Relaxed surfaces of ZnSiP2 (I-42d)

Miller indices refer to the conventional cell with roughly a = 5.4 Å, c = 10.4 Å. A slab's termination, or an adsorbate's site, needn't be the most stable one. Unless it was free, the lattice is the bulk crystal's, which may come from another functional.

A (101) slab (24 P, 12 Si and 12 Zn atoms), relaxed in r2SCAN:
48
Lattice="5.3775 0 0 0 11.767 0 0 0 28.2893" pbc="T T F"
P 4.634 10.639 7.26
P 4.104 6.288 8.041
Zn 5.179 8.408 7.974
Zn 1.887 2.921 8.082
P 0.973 0.215 8.169
Si 0.135 4.548 8.728
Si 2.873 10.614 8.783
P 4.019 2.866 9.304
P 1.688 8.729 9.276
Si 2.845 6.87 9.857
Si 5.23 1.048 9.999
P 1.369 5.268 10.499
P 3.954 11.129 10.66
Zn 0.085 9.3 11.082
Zn 2.692 3.454 11.185
P 1.219 1.669 11.713
P 3.999 7.522 11.709
Zn 0.028 5.764 12.348
Zn 2.613 11.67 12.464
P 4.051 3.944 13.041
P 1.327 9.805 13.034
Si 0.001 2.199 13.543
Si 2.712 8.087 13.506
P 1.465 6.301 14.117
P 4.153 0.421 14.172
Si 2.69 4.523 14.746
Si 0.023 10.402 14.783
P 1.362 2.778 15.248
P 4.015 8.684 15.255
Zn 5.302 6.819 15.825
Zn 2.717 0.958 15.941
P 3.908 5.053 16.576
P 1.311 10.967 16.58
Zn 0.003 3.268 17.104
Zn 2.774 9.189 17.207
P 1.265 7.36 17.629
P 4.058 1.454 17.791
Si 2.541 5.674 18.29
Si 0.156 11.619 18.432
P 1.33 3.856 18.985
P 4.376 9.76 19.014
Si 0.184 7.875 19.506
Si 2.824 2.174 19.562
P 3.662 6.507 20.121
P 1.415 0.434 20.248
Zn 4.576 3.801 20.208
Zn 2.49 10.081 20.315
P 1.945 7.85 21.029

A (100) slab (32 P, 16 Si and 16 Zn atoms), relaxed in r2SCAN:
64
Lattice="10.4664 0 0 0 10.755 0 0 0 24.695" pbc="T T F"
P 4.619 3.532 6.964
P 8.464 4.534 6.964
P 6.035 1.758 7.091
P 7.048 6.308 7.091
Si 8.076 8.186 8.334
Si 5.007 10.635 8.334
Si 7.609 2.889 8.384
Si 5.474 5.177 8.384
Zn 3.049 2.939 8.541
Zn 10.034 5.127 8.541
Zn 3.38 8.744 8.566
Zn 9.703 10.078 8.566
P 9.097 1.476 9.46
P 3.986 6.59 9.46
P 6.542 9.411 9.512
P 1.308 4.033 9.634
P 1.308 9.411 9.711
P 3.868 1.178 9.76
P 9.215 6.888 9.76
P 6.542 4.033 9.937
Zn 7.812 0.003 10.945
Si 10.443 2.657 10.909
Si 2.64 5.409 10.909
Zn 5.271 8.063 10.945
Si 2.527 0.012 11.067
Zn 5.124 2.625 11.093
Zn 7.959 5.441 11.093
Si 0.089 8.054 11.067
P 1.251 1.395 12.262
P 1.365 6.671 12.262
P 9.121 9.301 12.341
P 3.962 9.52 12.341
P 6.484 1.294 12.433
P 9.196 3.924 12.354
P 3.887 4.143 12.354
P 6.599 6.772 12.433
Zn 10.357 0.063 13.602
Si 7.761 2.676 13.628
Si 5.322 5.39 13.628
Zn 2.726 8.003 13.602
Si 5.21 0.032 13.786
Zn 2.579 2.686 13.75
Zn 0.037 5.38 13.75
Si 7.873 8.035 13.786
P 1.308 9.411 14.758
P 9.101 1.511 14.935
P 3.982 6.555 14.935
P 6.542 4.033 14.984
P 6.542 9.411 15.061
P 3.864 1.213 15.235
P 1.308 4.033 15.183
P 9.219 6.854 15.235
Zn 4.47 3.366 16.129
Zn 8.613 4.7 16.129
Zn 4.801 8.317 16.154
Zn 8.283 10.505 16.154
Si 0.24 8.267 16.311
Si 2.376 10.555 16.311
Si 10.24 2.809 16.361
Si 2.843 5.258 16.361
P 0.802 0.93 17.604
P 1.815 7.136 17.604
P 3.231 8.91 17.731
P 9.852 9.911 17.731
